Relaxed surfaces of KZn2HP2O8 (P-1)

Miller indices refer to the conventional cell with roughly a = 5.1 Å, b = 8.8 Å, c = 9.3 Å, alpha = 97.1°, beta = 101.5°, gamma = 106.8°. A slab's termination, or an adsorbate's site, needn't be the most stable one. Unless it was free, the lattice is the bulk crystal's, which may come from another functional.

A (001) slab (4 H, 4 K, 32 O, 8 P and 8 Zn atoms), relaxed in r2SCAN:
56
Lattice="5.1997 0 0 -2.5899 8.46 0 0 0 35.6301" pbc="T T F"
H 1.247 0.796 7.581
O 2.021 0.908 8.142
O 0.108 1.515 9.607
P 1.558 1.067 9.671
O 2.445 2.156 10.279
O -0.828 8.181 10.351
K 1.706 4.653 10.569
Zn 4.162 1.839 11.11
O -0.417 3.499 11.874
O -0.086 5.917 12.162
Zn -0.404 7.826 12.195
O 3.963 0.332 12.353
P -0.728 4.675 12.794
O 2.961 4.818 12.992
O 0.986 0 13.561
P 4.677 0.158 13.742
O -0.003 4.483 14.177
Zn 1.732 5.505 14.296
O 1.432 7.386 14.384
O 4.348 1.355 14.631
Zn -0.197 2.957 15.408
K 2.35 0.16 16.154
O 1.535 2.727 16.249
O 2.232 5.166 16.163
O 3.863 3.373 16.93
P 2.405 3.81 16.869
H 2.503 6.595 16.861
O 2.71 7.486 17.267
O 1.909 3.992 18.363
O 0.755 8.105 18.7
H 2.115 4.882 18.77
P 2.213 7.667 18.761
O 0.473 0.291 19.381
K -0.341 2.858 19.476
O 2.386 6.312 19.467
Zn 2.206 0.06 20.222
O 2.86 1.663 21
O 3.187 4.092 21.246
Zn 2.887 5.972 21.334
O -0.579 6.994 21.453
P 2.532 2.86 21.888
O 1.022 3.018 22.069
O 1.657 6.66 22.638
P 0.147 6.803 22.836
O 3.246 2.685 23.277
Zn -0.177 3.652 23.435
O -0.495 5.561 23.468
O -0.164 7.979 23.756
Zn 3.046 1.179 24.52
K 2.913 6.825 25.061
O 0.246 3.297 25.279
O 4.763 0.862 25.351
O 1.901 1.503 26.023
P 0.451 1.951 25.959
O -0.012 2.11 27.488
H 0.761 2.222 28.049

A (010) slab (4 H, 4 K, 32 O, 8 P and 8 Zn atoms), relaxed in r2SCAN:
56
Lattice="5.1997 0 0 1.9336 9.2532 0 0 0 30.886" pbc="T T F"
H 3.478 5.273 7.308
O 3.699 2.655 8.051
O 3.964 5.159 8.131
O 2.102 8.596 8.104
Zn 4.087 0.837 8.412
O 4.516 9.035 8.851
P 3.51 3.858 8.964
P 3.051 8.976 9.258
O 2.057 4.093 9.357
K 5.847 6.605 9.584
O 0.542 1.111 9.701
O 4.427 3.88 10.182
Zn 0.907 2.88 10.33
O 2.909 7.966 10.407
O 1.468 2.69 12.14
O 5.279 7.123 12.207
Zn 3.542 8.035 12.221
K 3.573 4.193 12.863
O 2.419 6.703 13.078
O 1.908 0.43 13.249
P 1.187 1.828 13.371
P 6.143 6.84 13.429
O 4.884 1.659 13.571
O 5.664 5.435 13.978
Zn 3.575 0.551 14.445
O 1.91 2.508 14.545
O 5.918 7.88 14.54
H 6.012 5.153 14.876
H 6.341 7.417 16.01
O 3.31 0.809 16.341
O 1.236 4.69 16.346
Zn 1.644 2.766 16.441
O 6.689 7.135 16.908
O 5.535 1.658 17.315
P 4.032 1.489 17.515
P 6.21 5.73 17.457
O 3.311 2.887 17.637
O 4.734 5.867 17.808
K 3.58 8.377 18.023
O 3.752 0.628 18.746
Zn 3.611 4.535 18.665
O 1.874 5.447 18.679
O 4.244 4.604 20.479
Zn 4.313 0.437 20.556
O 2.726 8.69 20.704
O 4.678 2.206 21.185
K 1.306 5.965 21.302
O 5.096 8.478 21.529
P 4.103 3.595 21.628
P 3.643 8.712 21.922
O 2.637 3.535 22.035
Zn 1.132 2.48 22.474
O 1.521 0.662 22.835
O 5.051 3.974 22.782
O 3.189 7.411 22.756
H 3.675 7.298 23.578

A (101) slab (6 H, 6 K, 48 O, 12 P and 12 Zn atoms), relaxed in r2SCAN:
84
Lattice="8.8476 0 0 0.3535 11.6782 0 0 0 27.6933" pbc="T T F"
H 8.533 1.882 7.458
O 1.497 3.773 8.091
O 0.082 1.707 8.318
O 0.588 6.892 8.531
Zn 1.855 5.575 8.578
P 0.538 3.067 9.052
O 5.23 7.297 9.207
O 8.166 8.898 9.306
O 8.15 3.886 9.35
O 3.537 5.458 9.351
Zn 6.333 8.719 9.633
O 3.798 11.512 9.573
P 0.234 7.74 9.771
K 1.173 11.073 9.763
K 3.966 2.781 10.141
P 4.66 6.185 10.089
O 1.271 2.58 10.296
O 1.491 8.38 10.361
O 5.664 5.111 10.505
O 5.843 10.299 10.548
Zn 7.58 5.105 10.743
O 8.333 6.886 10.823
P 4.473 11.01 10.8
O 4.135 6.816 11.43
H 7.035 10.328 11.637
O 4.484 0.617 11.676
Zn 2.89 8.331 11.654
O 3.601 10.124 11.704
O 8.715 0.674 11.993
Zn 0.539 2.5 12.103
H 5.251 0.56 12.305
O 8.056 3.914 12.335
O 7.77 10.237 12.309
O 3.693 4.107 13.003
Zn 4.735 5.707 13.018
P 8.189 11.609 12.989
O 6.537 0.687 13.296
O 6.636 5.688 13.288
O 1.91 2.391 13.427
O 2.177 8.148 13.453
K 8.308 7.912 13.643
P 7.656 4.613 13.693
P 3.136 3.094 14
K 2.837 11.472 14.051
O 8.969 11.237 14.24
O 8.882 5.315 14.267
O 4.156 2.018 14.405
O 4.254 7.019 14.397
Zn 6.057 2 14.676
O 7.099 3.599 14.691
P 2.957 7.775 14.704
O 2.736 3.792 15.359
H 5.541 7.146 15.388
O 3.375 9.147 15.385
Zn 1.405 5.207 15.591
O 2.076 7.032 15.7
O 6.307 7.089 16.017
O 7.545 9.261 15.989
Zn 8.255 11.054 16.039
H 4.11 9.056 16.056
O 6.657 0.89 16.264
O 2.458 0.821 16.87
P 6.672 8.375 16.893
Zn 3.211 2.601 16.95
O 5.302 9.086 17.145
O 5.128 2.595 17.188
O 0.807 11.005 17.332
O 0.673 5.126 17.397
P 6.132 1.521 17.605
K 6.825 4.926 17.552
K 1.124 8.311 17.93
P 2.063 11.644 17.922
O 7.347 7.873 18.12
Zn 4.812 10.665 18.06
O 7.255 2.248 18.342
O 2.641 3.821 18.343
O 2.98 10.487 18.387
O 5.562 0.409 18.486
P 1.406 4.64 18.641
Zn 0.09 2.131 19.116
O 1.356 0.814 19.162
O 1.862 5.999 19.376
O 0.447 3.933 19.602
H 2.259 5.824 20.235

A (01-1) slab (4 H, 4 K, 32 O, 8 P and 8 Zn atoms), relaxed in r2SCAN:
56
Lattice="5.1997 0 0 -0.6762 11.2472 0 0 0 29.4489" pbc="T T F"
K 3.123 8.082 7.945
O -0.538 10.399 8.234
O 0.387 8.23 9.133
O 1.874 10.211 9.082
P 0.428 9.765 9.257
O 2.983 3.873 9.565
Zn 3.424 11.183 9.592
O 2.64 6.328 9.767
H 3.326 3.03 9.929
O -0.257 5.362 10.061
P 3.465 5.17 10.321
Zn 0.879 6.837 10.434
O -0.199 10.213 10.613
O 3.775 1.449 10.687
O 3.17 4.967 11.826
P 3.511 1.394 12.212
O 1.225 7.201 12.336
H 3.606 3.624 12.404
Zn 0.221 10.921 12.358
O 2.028 1.214 12.516
O 3.968 2.768 12.816
O 4.344 0.327 12.914
Zn 2.859 6.303 13.23
O 0.748 9.454 13.439
O 4.201 7.656 13.516
P 0.498 7.947 13.515
K 0.881 2.732 14.506
O 2.624 5.042 14.683
O 1.243 7.454 14.766
K 2.987 9.764 14.943
P 3.369 4.549 15.934
O 4.866 4.84 15.933
O 3.12 3.042 16.01
Zn 1.008 6.193 16.219
O 0.199 0.922 16.535
O -0.101 9.728 16.633
O 2.516 0.035 16.933
H 0.261 8.872 17.044
Zn 3.647 1.576 17.091
O 2.643 5.295 17.112
P 0.356 11.103 17.236
O 0.697 7.53 17.623
O 4.066 2.283 18.836
O 0.092 11.048 18.762
Zn 2.989 5.659 19.015
P 0.403 7.326 19.128
O 4.124 7.134 19.388
H 0.541 9.466 19.52
O 1.227 6.168 19.682
Zn 0.443 1.313 19.856
O 0.885 8.623 19.884
P 3.44 2.731 20.192
O 3.48 4.267 20.315
O 1.993 2.286 20.367
O 4.405 2.097 21.215
K 0.745 4.414 21.504
